Relaxed surfaces of PbY4Si3O13 (P63)

Miller indices refer to the conventional cell with roughly a = 9.4 Å, c = 6.9 Å. A slab's termination, or an adsorbate's site, needn't be the most stable one. Unless it was free, the lattice is the bulk crystal's, which may come from another functional.

A (0001) slab (52 O, 4 Pb, 12 Si and 16 Y atoms), relaxed in r2SCAN with the first 34 atoms held:
84
Lattice="9.3918 0 0 -4.6959 8.1335 0 0 0 29.0997" pbc="T T F"
O 1.412 4.236 12.542
O -1.734 4.792 12.542
O 0.321 7.239 12.542
Y 7.204 0.032 12.742
Y 1.122 1.879 12.742
Y 5.762 6.223 12.742
O 0 0 12.837
Si -1.621 3.182 12.765
Si 2.751 5.138 12.765
Si -1.129 7.947 12.765
O 3.657 1.427 12.931
O 6.328 2.454 12.931
O 4.103 4.253 12.931
O -0.698 2.777 14.045
O 2.639 6.14 14.045
O -1.942 7.349 14.045
Y 4.696 2.711 14.533
Pb 0 5.422 14.567
O 6.752 0.617 14.951
O 1.854 1.978 14.951
O 5.482 5.539 14.951
O 4.375 0.895 16
O 6.429 3.341 16
O 3.283 3.897 16
Si 5.825 0.187 16.223
Y -1.066 1.911 16.2
Si 1.945 2.995 16.223
Si 6.317 4.951 16.223
Y 3.574 6.255 16.2
Y -2.508 8.102 16.2
O 0 0 16.295
O 0.593 3.88 16.39
O -1.632 5.68 16.39
O 1.039 6.707 16.39
Pb 0 5.422 7.803
O 7.095 0.26 8.234
O 1.373 1.859 8.234
O 5.619 6.015 8.234
O 4.349 0.548 9.049
O 6.743 3.492 9.049
O 2.996 4.093 9.049
Si 5.866 0.063 9.274
Si 1.818 3.022 9.274
Si 6.405 5.048 9.274
Y 2.088 0.024 9.373
Y 8.327 1.796 9.373
O 0.381 3.881 9.418
O -1.525 5.863 9.418
Y 3.673 6.313 9.373
O 1.144 6.523 9.418
O 0 0 9.921
O 6.5 0.747 10.639
O 2.093 2.131 10.639
O 5.495 5.255 10.639
Pb 4.696 2.711 10.729
Y 0 5.422 11.084
O -0.769 2.563 11.533
O 2.861 6.186 11.533
O -2.092 7.518 11.533
O 6.573 0.85 17.516
O 2.145 2.016 17.516
O 5.369 5.268 17.516
Pb 4.696 2.711 17.789
Y 0 5.422 18.071
O -0.835 2.561 18.417
O 2.895 6.13 18.417
O -2.061 7.576 18.417
Y 1.067 1.867 19.536
O 1.537 4.206 19.473
O -1.822 4.699 19.473
Y -3.612 6.276 19.536
O 0.285 7.362 19.473
Y 2.545 8.124 19.536
O 0 0 19.625
Si -1.486 3.159 19.811
Si 2.703 5.268 19.811
Si -1.218 7.841 19.811
O 3.435 1.369 20.192
O 6.489 2.29 20.192
O 4.164 4.475 20.192
O -0.434 2.716 20.925
O 2.56 6.4 20.925
O -2.126 7.151 20.925
Y 4.696 2.711 21.123

A (11-20) slab (78 O, 6 Pb, 18 Si and 24 Y atoms), relaxed in r2SCAN with the first 50 atoms held:
126
Lattice="6.9167 0 0 0 16.2671 0 0 0 29.3877" pbc="T T F"
O 1.511 15.372 12.025
Pb 0.078 2.711 12.346
Y 3.502 2.711 12.346
O 1.806 8.134 12.346
O 5.264 8.134 12.346
Y 0.044 13.556 12.346
Pb 3.536 13.556 12.346
O 4.97 0.895 12.667
O 1.901 4.253 12.939
O 3.014 10.911 13.044
O 0.462 10.728 13.132
O 1.901 1.427 13.385
Y 5.17 10.044 13.412
Y 5.17 6.255 13.467
Si 1.734 16.08 13.475
O 4.97 3.897 13.758
Si 1.734 11.316 13.967
O 5.359 13.813 13.978
O 1.511 12.926 14.079
O 0.462 6.156 14.2
Si 1.734 5.138 14.291
O 3.014 15.483 14.287
O 3.014 6.14 14.402
O 0.462 15.65 14.402
Y 1.711 8.165 14.534
Y 5.17 16.235 14.854
O 6.472 1.993 14.985
O 3.92 8.75 14.986
Si 5.192 2.995 15.097
O 6.472 8.918 15.1
O 3.92 1.978 15.188
O 4.97 11.475 15.308
O 1.901 10.587 15.41
Si 5.192 13.085 15.42
O 1.511 4.236 15.629
Y 1.711 1.879 15.92
Si 5.192 8.32 15.912
O 5.359 6.707 16.003
Y 1.711 14.356 15.976
O 6.472 13.49 16.344
O 3.92 13.672 16.256
O 5.359 3.88 16.449
O 1.511 7.239 16.721
O 1.806 0 17.042
O 5.264 0 17.042
Y 0.044 5.422 17.042
Pb 3.536 5.422 17.042
Pb 0.078 10.845 17.042
Y 3.502 10.845 17.042
O 4.97 9.028 17.363
Pb 3.472 5.239 7.869
O 1.811 9.186 7.916
O 5.293 16.129 7.877
Y 3.6 10.567 7.979
O 4.839 8.942 8.061
O 3.376 2.912 8.322
O 2.074 12.165 8.346
O 0.72 2.248 8.48
Y 5.404 1.752 8.737
Si 1.699 7.975 8.868
O 5.135 12.066 8.976
Y 5.196 14.401 8.984
Si 1.946 3.048 9.172
O 5.132 5.607 9.257
O 0.523 14.319 9.347
O 1.837 4.677 9.388
Si 1.756 13.224 9.482
O 2.953 7.295 9.562
O 0.436 7.444 9.624
O 3.006 14.298 9.685
Y 5.192 8.094 9.938
Y 1.724 0.007 9.968
O 3.962 0.533 10.287
O 3.83 10.257 10.302
Si 5.258 11.152 10.32
O 6.465 10.071 10.408
O 6.538 0.74 10.516
O 2.05 2.342 10.665
O 5.05 3.266 10.667
Si 5.16 4.896 10.713
O 1.47 12.463 10.943
Si 5.207 0.173 11.253
Y 1.706 6.134 11.286
Y 1.652 10.091 11.302
O 5.396 14.824 11.326
O 3.903 5.426 11.621
O 6.477 5.359 11.566
O 5.341 12.03 11.701
O 1.883 12.37 17.687
O 0.445 2.708 17.767
O 3.018 2.775 17.822
Y 5.164 1.999 18.102
Si 1.749 7.96 18.135
O 1.938 9.577 18.062
Y 5.11 14.31 18.086
O 4.928 11.938 18.444
Si 1.702 3.237 18.675
O 1.592 4.867 18.72
O 5.509 5.791 18.722
O 3.08 7.394 18.872
O 3.007 14.329 18.98
O 0.504 7.601 19.1
Si 1.8 13.248 19.068
O 0.371 14.143 19.086
Y 1.734 0.04 19.449
Y 5.183 8.127 19.42
O 6.464 10.103 19.703
O 3.895 0.69 19.763
O 6.411 0.839 19.826
Si 5.215 11.177 19.905
O 5.295 3.456 20
O 3.981 10.081 20.041
O 1.673 2.527 20.131
Si 5.405 5.086 20.216
Y 1.737 10 20.404
O 1.676 12.335 20.412
Si 5.158 0.158 20.52
Y 1.946 6.381 20.65
O 4.178 5.886 20.908
O 5.532 12.235 21.042
O 6.834 5.222 21.065
O 1.381 15.458 21.327
Y 0.142 13.834 21.408
Pb 0.014 2.894 21.519
O 1.835 8.271 21.511
O 5.269 15.215 21.471

A (0001) slab (52 O, 4 Pb, 12 Si and 16 Y atoms), relaxed in r2SCAN with the first 34 atoms held:
84
Lattice="9.3918 0 0 -4.6959 8.1335 0 0 0 28.645" pbc="T T F"
O 4.375 0.895 12.576
O 6.429 3.341 12.576
O 3.283 3.897 12.576
Si 5.825 0.187 12.798
Y -1.066 1.911 12.776
Si 1.945 2.995 12.798
Si 6.317 4.951 12.798
Y 3.574 6.255 12.776
Y -2.508 8.102 12.776
O 0 0 12.87
O 0.593 3.88 12.965
O -1.632 5.68 12.965
O 1.039 6.707 12.965
O 6.637 0.784 14.078
O 2.056 1.993 14.078
O 5.394 5.356 14.078
Pb 4.696 2.711 14.6
Y 0 5.422 14.567
O -0.786 2.595 14.984
O 2.842 6.156 14.984
O -2.056 7.517 14.984
O 1.412 4.236 16.034
O -1.734 4.792 16.034
O 0.321 7.239 16.034
Y 7.204 0.032 16.234
Y 1.122 1.879 16.234
Y 5.762 6.223 16.234
O 0 0 16.329
Si -1.621 3.182 16.257
Si 2.751 5.138 16.257
Si -1.129 7.947 16.257
O 3.657 1.427 16.423
O 6.328 2.454 16.423
O 4.103 4.253 16.423
Pb 4.696 2.711 7.351
O -0.556 3.101 8.024
O 2.288 6.102 8.024
O -1.732 7.065 8.024
Y 0 5.422 8.099
O 0 0 9.086
O 3.507 1.484 9.188
O 6.354 2.295 9.188
Si -1.64 3.158 9.25
O 4.227 4.355 9.188
Si 2.781 5.134 9.25
Si -1.141 7.975 9.25
Y 1.074 1.893 9.441
O 1.52 4.121 9.369
O -1.887 4.757 9.369
Y -3.593 6.257 9.441
O 0.367 7.389 9.369
Y 2.519 8.117 9.441
O -0.805 2.542 10.52
O 2.897 6.165 10.52
O -2.092 7.56 10.52
Y 4.696 2.711 11.117
Pb 0 5.422 11.324
O 6.725 0.62 11.498
O 1.871 2 11.498
O 5.492 5.514 11.498
O -0.676 2.72 17.479
O 2.679 6.188 17.479
O -2.003 7.359 17.479
Y 4.696 2.711 18.208
O 6.663 0.697 18.33
O 1.968 2.015 18.33
O 5.457 5.422 18.33
Pb 0 5.422 18.646
O 0 0 19.473
O 4.388 0.799 19.499
O 6.506 3.401 19.499
O 3.194 3.934 19.499
Y -1.089 1.889 19.607
Y 3.605 6.246 19.607
Y -2.515 8.132 19.607
Si 5.889 0.225 19.723
Si 1.946 2.921 19.723
Si 6.252 4.988 19.723
O 0.482 3.65 19.887
O -1.776 5.891 19.887
O 1.294 6.726 19.887
O 6.847 0.816 20.866
O 1.979 1.796 20.866
O 5.261 5.522 20.866

A (10-12) slab (104 O, 8 Pb, 24 Si and 32 Y atoms), relaxed in r2SCAN with the first 79 atoms held:
168
Lattice="9.3918 0 0 0 17.6765 0 0 0 29.6976" pbc="T T F"
O 4.103 8.718 11.907
O 1.734 16.564 11.905
O 2.056 13.646 12.005
O 5.289 17.213 12.053
Si 7.77 7.667 12.173
O 2.639 10.89 12.193
Si 6.641 16.333 12.246
O 0.698 1.33 12.5
O 2.64 3.673 12.488
O 6.328 7.062 12.611
Y 3.63 15.326 12.649
Y 1.122 6.458 12.662
Y 4.696 1.582 12.923
O 9.071 14.313 12.863
O 7.538 2.42 13.021
O 3.657 6.116 13.013
Pb 0 10.433 12.954
O 5.482 10.691 13.262
Si 1.129 13.748 13.345
Y 7.204 4.759 13.384
Y 6.884 13.538 13.409
Si 3.566 4.566 13.491
O 0 4.766 13.484
O 8.694 7.795 13.509
O 4.696 13.605 13.484
O 5.017 3.828 13.563
O 6.752 15.912 13.816
Y 4.696 7.925 13.984
Pb 0 16.777 14.015
Y 1.066 2.971 14.144
Y 3.574 11.839 14.132
O 1.039 12.329 14.129
O 1.942 14.799 14.289
O 3.91 16.82 14.414
O 2.962 1.576 14.52
O 7.76 11.384 14.531
Si 7.447 1.982 14.59
O 6.108 1.064 14.738
O 1.854 7.414 14.655
Si 6.317 10.648 14.663
O 2.754 4.517 14.903
O 3.283 9.591 14.87
O 8.799 1.233 15.09
O 6.429 9.079 15.088
O 6.752 6.161 15.188
O 0.593 9.728 15.235
Si 3.074 0.182 15.355
O 7.335 3.405 15.376
Si 1.945 8.848 15.428
O 5.394 11.521 15.682
O 7.336 13.864 15.671
Y 8.326 7.841 15.832
Y 5.817 16.65 15.844
O 1.632 17.253 15.794
O 4.375 6.828 16.045
Pb 4.696 2.948 16.137
Y 0 11.773 16.106
O 2.842 12.612 16.203
O 8.353 16.308 16.196
O 0.786 3.206 16.445
Si 5.825 6.263 16.527
Y 2.188 6.053 16.592
Y 2.508 14.95 16.567
O 3.998 0.31 16.691
O 0 6.12 16.667
O 0.321 14.019 16.746
Si 8.262 14.758 16.673
O 4.696 14.958 16.667
O 2.056 8.427 16.998
Y 0 0.44 17.167
Pb 4.696 9.292 17.198
Y 8.27 4.354 17.315
O 5.735 4.844 17.312
Y 5.762 13.162 17.327
O 6.637 7.314 17.471
O 8.606 9.335 17.597
O 3.064 3.899 17.714
O 7.658 11.768 17.703
Si 2.751 12.173 17.772
Pb 0.131 13.97 7.68
O 3.236 16.32 8.118
O 3.243 6.716 8.469
O 1.27 4.677 8.572
O 3.697 13.547 8.595
O 0.537 7.163 8.757
Si 1.834 6.168 8.936
O 7.077 3.344 9.03
Si 3.085 15.014 8.992
O 6.872 11.549 9.297
O 1.493 14.61 9.348
O 8.292 13.723 9.608
Pb 4.517 17.66 9.648
Y 8.557 4.896 9.655
Y 5.618 13.595 9.818
O 4.436 4.002 9.867
Y 0.292 8.914 9.906
O 2.491 9.878 9.886
O 0.162 11.348 9.959
O 0.476 0.201 10.148
Si 8.143 12.134 10.121
Si 5.945 3.488 10.195
Y 2.26 3.524 10.316
Y 2.455 12.184 10.299
Pb 4.473 6.393 10.41
O 3.985 15.293 10.367
O 0.128 3.332 10.633
O 2.085 5.853 10.613
O 4.568 12.093 10.74
O 5.835 2.02 10.931
Y 0.027 15.54 10.874
O 2.935 1.153 10.976
Y 8.232 1.675 11.063
O 6.721 4.59 11.142
O 8.663 6.695 11.181
O 7.688 9.052 11.241
Y 5.844 10.423 11.153
Si 1.503 0.432 11.387
Si 2.749 9.454 11.45
O 6.517 14.886 11.459
O 7.516 12.098 11.639
O 7.911 17.072 11.595
O 1.426 8.538 11.731
O 6.625 0.02 17.659
Si 1.619 3.159 17.867
O 1.43 11.236 17.857
O 7.942 2.18 18.019
O 7.463 14.679 18.097
O 1.763 1.59 18.242
O 4.085 11.335 18.191
O 1.953 16.335 18.216
O 5.244 2.25 18.495
Si 6.663 1.381 18.623
Si 7.901 10.416 18.604
O 2.722 13.576 18.557
O 0.72 4.132 18.804
O 2.492 6.624 18.759
Y 3.625 0.36 18.922
Y 1.115 9.101 18.967
O 6.454 9.779 19.146
O 9.06 17.091 19.193
Y 5.039 4.429 19.367
O 7.368 5.14 19.376
O 4.743 16.256 19.445
O 5.399 13.04 19.571
Si 1.092 16.486 19.637
O 4.948 6.714 19.687
Y 7.153 7.455 19.669
Y 6.893 16.346 19.689
O 9.318 7.505 19.8
O 3.4 8.93 19.845
O 8.932 10.519 19.822
Pb 8.902 13.343 19.867
Si 3.441 7.249 19.966
O 6.635 0.762 20.1
Y 4.915 10.866 20.244
Y 3.326 14.932 20.274
Y 0.916 5.702 20.392
O 0.959 15.024 20.353
O 2.265 17.219 20.493
O 7.173 14.402 20.999
Si 7.358 4.888 21.082
Si 5.861 13.426 21.148
O 6.035 3.982 21.196
O 2.718 6.608 21.25
O 8.842 4.521 21.553
O 7.12 6.424 21.583
O 6.034 11.903 21.691
O 4.584 14.17 21.779

A (11-22) slab (104 O, 8 Pb, 24 Si and 32 Y atoms), relaxed in r2SCAN with the first 61 atoms held:
168
Lattice="11.6639 0 0 0 16.2671 0 0 0 26.4387" pbc="T T F"
O 3.602 4.792 11.225
Si 3.824 3.182 11.338
Si 3.564 13.272 11.53
O 9.747 13.813 11.479
Y 3.355 0.032 11.656
O 7.059 13.672 11.671
Pb 0.367 2.711 11.828
O 5.327 2.777 11.821
Pb 6.199 5.422 11.828
Y 6.179 10.845 11.801
Y 0.347 13.556 11.801
Y 8.929 16.235 11.846
Si 8.747 2.995 12.008
O 8.445 11.475 11.954
O 2.354 12.37 12.144
Si 8.486 13.085 12.2
O 2.762 2.454 12.328
Y 2.194 6.223 12.511
Si 8.09 8.32 12.492
Y 2.238 10.012 12.478
O 4.326 7.349 12.559
O 11.625 10.728 12.603
O 4.233 14.274 12.627
O 8.116 6.707 12.68
O 1.475 15.372 12.792
O 7.757 3.88 12.944
O 9.596 1.993 12.973
O 9.503 8.918 13.041
O 7.223 0 13.219
O 10.765 6.156 13.236
O 1.391 8.134 13.219
O 6.79 9.028 13.173
O 10.603 15.65 13.356
O 0.97 4.253 13.647
O 4.3 0.617 13.702
Y 6.309 1.911 13.775
O 4.138 10.111 13.822
O 5.911 12.031 13.82
O 8.502 13.49 13.778
Y 6.264 14.388 13.808
Si 0.439 16.08 13.831
O 0.611 1.427 13.912
O 11.485 12.926 14.01
Si 0.043 11.316 14.123
Si 11.447 5.138 14.315
O 5.966 5.68 14.263
Y 11.238 8.165 14.441
O 3.278 5.539 14.455
Y 2.397 2.711 14.585
Y 8.229 5.422 14.585
Y 5.148 8.102 14.63
Pb 8.249 10.845 14.612
O 1.546 10.911 14.606
Pb 2.417 13.556 14.612
O 4.663 3.341 14.739
Si 4.966 11.129 14.793
O 10.237 4.236 14.929
Si 4.705 4.951 14.985
O 10.644 10.587 15.113
Si 4.309 0.187 15.276
Y 10.121 1.879 15.263
O 6.965 14.879 7.626
O 2.704 0.256 7.667
O 6.471 5.968 7.842
O 7.231 9.577 7.932
O 8.58 3.998 7.998
O 11.515 0.973 8.246
O 7.849 1.248 8.229
O 0.498 6.363 8.239
O 0.253 10.061 8.307
O 4.409 13.543 8.271
Y 1.968 2.022 8.41
O 1.859 12.299 8.446
Y 2.53 14.549 8.381
Si 7.794 15.956 8.372
O 2.42 4.558 8.52
Si 7.462 4.912 8.637
Pb 4.066 11.407 8.621
O 0.091 3.622 8.782
Si 7.745 10.794 8.766
Y 9.835 2.547 8.971
Si 0.903 5.028 9.028
Y 4.378 5.196 9.068
Y 7.057 7.733 9.061
O 9.245 11.014 9.12
Pb 10.015 13.415 9.073
Si 0.95 11.187 9.214
O 6.251 3.998 9.332
Y 0.886 8.209 9.292
O 6.7 11.789 9.386
Si 0.075 0.215 9.669
O 8.169 5.956 9.747
Y 5.993 14.111 9.676
O 0.165 14.849 9.662
O 3.814 2.565 9.804
O 8.28 15.374 9.768
Y 6.06 1.817 9.881
O 5.145 7.134 9.948
O 11.507 12.035 10.139
O 1.515 0.781 10.258
O 1.817 10.262 10.253
O 5.21 16.122 10.276
O 10.52 0.838 10.533
O 10.806 8.105 10.497
O 2.814 14.349 10.542
O 0.693 5.407 10.649
O 2.692 7.599 10.571
O 4.654 12.353 10.782
O 7.93 8.819 10.886
O 7.95 1.969 10.993
O 9.703 3.854 10.996
Si 4.211 7.965 11.042
O 4.625 9.516 10.952
Y 10.143 6.118 11.138
Y 10.122 10.089 11.098
O 0.586 6.223 15.208
O 7.857 2.45 15.286
O 0.579 15.435 15.303
O 9.402 7.234 15.417
Y 10.071 14.329 15.427
O 4.319 14.824 15.375
O 4.016 12.154 15.587
O 5.742 0.752 15.736
O 5.842 10.139 15.725
O 3.388 8.171 15.83
O 6.923 7.478 15.909
O 9.272 16.206 15.905
O 3.006 0.837 15.961
O 6.859 14.002 16.059
O 4.637 5.506 16.54
O 0.21 8.845 16.513
O 0.366 1.864 16.573
O 2.127 3.784 16.568
Y 2.361 6.304 16.584
Si 8.408 7.845 16.562
O 9.054 12.429 16.571
O 7.439 4.609 16.655
O 8.554 9.469 16.748
Si 7.883 3.054 16.834
Y 2.528 9.928 16.802
Y 7.388 16.184 17.125
Y 1.325 0.001 17.236
O 9.449 2.913 17.223
Si 7.787 13.237 17.253
Y 4.772 13.491 17.333
Y 10.458 10.44 17.358
O 0.815 11.683 17.524
O 11.52 14.26 17.524
Si 1.249 2.856 17.614
Si 1.032 13.228 17.627
O 2.436 13.967 17.607
O 7.01 2.076 17.82
Y 6.317 6.358 17.799
O 0.217 6.49 17.922
O 8.419 7.038 17.94
O 4.04 11.062 17.947
Si 0.399 8.09 18.033
Y 5.895 10.098 17.978
O 6.673 12.289 17.965
O 8.326 14.478 18.101
O 5.26 15.585 18.071
O 2.014 8.26 18.16
Pb 4.692 1.448 18.259
O 2.082 1.649 18.393
Pb 10.317 4.92 18.535
O 5.61 8.135 18.553
O 0.433 3.721 18.654
O 11.079 9.057 18.869

A (0001) slab (104 O, 8 Pb, 24 Si and 32 Y atoms), relaxed in r2SCAN with the first 68 atoms held:
168
Lattice="9.3918 0 0 0 16.2671 0 0 0 29.1671" pbc="T T F"
O 4.375 0.895 12.576
O 6.429 3.341 12.576
O 3.283 3.897 12.576
O 9.071 9.028 12.576
O 1.734 11.475 12.576
O 7.979 12.031 12.576
Si 5.825 0.187 12.798
Y 8.326 1.911 12.776
Si 1.945 2.995 12.798
Si 6.317 4.951 12.798
Y 3.574 6.255 12.776
Y 6.884 8.102 12.776
Si 1.129 8.32 12.798
Y 3.63 10.044 12.776
Si 6.641 11.129 12.798
Si 1.621 13.085 12.798
Y 8.27 14.388 12.776
Y 2.188 16.235 12.776
O 0 0 12.87
O 4.696 8.134 12.87
O 0.593 3.88 12.965
O 7.76 5.68 12.965
O 1.039 6.707 12.965
O 5.289 12.014 12.965
O 3.064 13.813 12.965
O 5.735 14.84 12.965
O 6.637 0.784 14.078
O 2.056 1.993 14.078
O 5.394 5.356 14.078
O 1.942 8.918 14.078
O 6.752 10.127 14.078
O 0.698 13.49 14.078
Pb 4.696 2.711 14.6
Y 0 5.422 14.567
Pb 0 10.845 14.6
Y 4.696 13.556 14.567
O 8.606 2.595 14.984
O 2.842 6.156 14.984
O 7.336 7.517 14.984
O 3.91 10.728 14.984
O 7.538 14.289 14.984
O 2.64 15.65 14.984
O 1.412 4.236 16.034
O 7.658 4.792 16.034
O 0.321 7.239 16.034
O 6.108 12.37 16.034
O 2.962 12.926 16.034
O 5.017 15.372 16.034
Y 7.204 0.032 16.234
Y 1.122 1.879 16.234
Y 5.762 6.223 16.234
Y 2.508 8.165 16.234
Y 5.817 10.012 16.234
Y 1.066 14.356 16.234
O 0 0 16.329
Si 7.77 3.182 16.257
Si 2.751 5.138 16.257
Si 8.262 7.947 16.257
O 4.696 8.134 16.329
Si 3.074 11.316 16.257
Si 7.447 13.272 16.257
Si 3.566 16.08 16.257
O 3.657 1.427 16.423
O 6.328 2.454 16.423
O 4.103 4.253 16.423
O 8.353 9.56 16.423
O 1.632 10.587 16.423
O 8.799 12.387 16.423
Pb 0.055 10.666 7.758
Y 4.773 14.022 7.908
O 6.979 14.538 7.923
O 2.902 15.326 8.067
O 8.38 2.158 8.315
O 3.22 6.316 8.253
O 6.93 8.079 8.281
O 3.651 10.091 8.314
O 8.901 12.743 8.722
O 3.114 12.768 8.721
O 0.357 8.068 8.794
O 6.137 12.321 8.84
Si 7.408 13.364 9.004
O 1.65 4.113 9.189
O 7.351 4.665 9.236
O 3.272 1.483 9.332
Si 2.871 5.161 9.345
Si 8.218 8.251 9.255
Si 3.053 11.238 9.282
O 5.061 15.69 9.31
Si 3.497 16.174 9.345
Y 7.315 0.145 9.398
Y 0.97 2.015 9.415
Si 7.577 3.084 9.393
Y 5.766 6.268 9.437
Y 2.616 8.079 9.386
Y 5.71 9.861 9.421
Y 1.187 14.325 9.393
O 0.13 16.13 9.401
O 8.173 9.957 9.478
O 1.46 10.889 9.501
O 4.295 4.413 9.588
O 6.232 2.199 9.654
O 4.709 8.115 9.987
O 7.436 14.116 10.456
O 7.73 7.471 10.606
O 2.767 15.462 10.638
O 8.621 2.838 10.696
O 2.526 6.12 10.673
O 3.912 11.094 10.66
Y 4.506 2.694 10.864
Pb 9.357 5.378 10.894
Y 0.023 10.804 11.209
Pb 4.756 13.517 11.184
O 2.002 8.849 11.517
O 0.774 13.59 11.492
O 6.907 0.432 11.604
O 1.823 1.949 11.556
O 5.538 5.729 11.604
O 6.487 10.107 11.552
O 7.538 7.241 17.535
O 3.996 10.84 17.517
O 7.389 14.324 17.504
O 2.698 15.564 17.531
O 8.691 2.888 17.562
O 2.538 6.08 17.558
Pb 9.39 5.504 17.847
Y 4.739 2.629 18.01
Y 9.323 10.939 18.136
O 6.618 0.793 18.403
O 6.682 10.137 18.382
O 0.771 13.64 18.384
O 1.674 1.963 18.511
O 5.51 5.628 18.474
O 2.202 8.505 18.493
Pb 4.736 13.506 18.54
O 9.177 8.878 19.43
Y 8.288 1.864 19.533
Y 3.614 6.484 19.53
O 1.768 11.528 19.473
O 7.873 12.075 19.509
O 4.382 0.906 19.638
O 3.262 3.756 19.604
Y 6.923 8.236 19.569
Y 3.609 10.114 19.644
Y 8.286 14.294 19.627
Y 2.068 16.094 19.608
O 9.288 0.037 19.708
O 6.348 3.448 19.657
O 4.771 8.206 19.679
Si 5.896 0.245 19.794
Si 1.258 8.393 19.833
Si 6.656 11.04 19.806
Si 1.564 13.122 19.766
Si 1.967 2.801 19.865
Si 6.107 5.044 19.877
O 2.94 14.002 19.911
O 5.193 11.728 19.989
O 6.05 14.935 19.987
O 1.229 6.709 20.226
O 0.553 3.625 20.307
O 7.546 5.823 20.281
O 6.888 9.9 20.909
O 0.561 13.655 20.898
O 6.633 1.109 20.966
O 2.265 1.74 21.043
O 5.014 5.382 20.998
O 2.149 9.029 20.98
Y 9.371 5.42 21.193
Pb 4.643 2.53 21.435
